Relaxed surfaces of NiTi4Cd2 (I4/mmm)

Miller indices refer to the conventional cell with roughly a = 2.9 Å, c = 27.5 Å. A slab's termination, or an adsorbate's site, needn't be the most stable one. Unless it was free, the lattice is the bulk crystal's, which may come from another functional.

A (001) slab (4 Cd, 2 Ni and 8 Ti atoms), relaxed in r2SCAN:
14
Lattice="2.9219 0 0 0 2.9219 0 0 0 40.2262" pbc="T T F"
Cd 0 0 7.474
Ti 1.461 1.461 9.655
Ti 0 0 11.56
Ni 1.461 1.461 13.152
Ti 0 0 14.725
Ti 1.461 1.461 16.642
Cd 0 0 18.926
Cd 1.461 1.461 21.3
Ti 0 0 23.583
Ti 1.461 1.461 25.5
Ni 0 0 27.071
Ti 1.461 1.461 28.666
Ti 0 0 30.574
Cd 1.461 1.461 32.756

A (001) slab with O added as an adsorbate (20 Cd, 10 Ni, 1 O and 40 Ti atoms, net moment 0.6 μB), relaxed in r2SCAN with the first 35 atoms held:
71
Lattice="2.9219 5.8438 0 -5.8438 2.9219 0 0 0 40.2262" pbc="T T F"
Cd 0 0 6.221
Cd -2.922 2.922 6.221
Cd 0 2.922 6.221
Cd -2.922 5.844 6.221
Cd 0 5.844 6.221
Ti -1.461 1.461 8.401
Ti -4.383 4.383 8.401
Ti -1.461 4.383 8.401
Ti 1.461 4.383 8.401
Ti -1.461 7.305 8.401
Ti 0 0 10.309
Ti -2.922 2.922 10.309
Ti 0 2.922 10.309
Ti -2.922 5.844 10.309
Ti 0 5.844 10.309
Ni -1.461 1.461 11.901
Ni -4.383 4.383 11.901
Ni -1.461 4.383 11.901
Ni 1.461 4.383 11.901
Ni -1.461 7.305 11.901
Ti 0 0 13.472
Ti -2.922 2.922 13.472
Ti 0 2.922 13.472
Ti -2.922 5.844 13.472
Ti 0 5.844 13.472
Ti -1.461 1.461 15.388
Ti -4.383 4.383 15.388
Ti -1.461 4.383 15.388
Ti 1.461 4.383 15.388
Ti -1.461 7.305 15.388
Cd 0 0 17.676
Cd -2.922 2.922 17.676
Cd 0 2.922 17.676
Cd -2.922 5.844 17.676
Cd 0 5.844 17.676
Cd -1.461 1.46 20.049
Cd -4.384 4.383 20.049
Cd -1.461 4.383 20.046
Cd 1.462 4.383 20.049
Cd -1.461 7.306 20.049
Ti 0 0 22.349
Ti -2.922 2.923 22.333
Ti -0.001 2.922 22.333
Ti -2.921 5.844 22.333
Ti 0 5.843 22.333
Ti -1.461 4.383 24.247
Ti -1.463 1.469 24.253
Ti -4.375 4.385 24.253
Ti 1.453 4.381 24.253
Ti -1.459 7.297 24.253
Ni 0 0 25.749
Ni -2.921 2.897 25.847
Ni 0.025 2.923 25.847
Ni -2.947 5.843 25.847
Ni -0.001 5.869 25.847
Ti -1.461 4.383 27.349
Ti -1.444 1.433 27.425
Ti -4.411 4.366 27.425
Ti 1.489 4.4 27.425
Ti -1.478 7.333 27.425
Ti -2.873 2.926 29.261
Ti -0.005 2.97 29.261
Ti -2.917 5.795 29.261
Ti -0.049 5.839 29.261
Ti 0 0 29.484
O 0 0 31.496
Cd -1.556 1.65 31.543
Cd 1.272 4.288 31.543
Cd -1.461 4.383 31.532
Cd -4.194 4.478 31.543
Cd -1.366 7.116 31.543
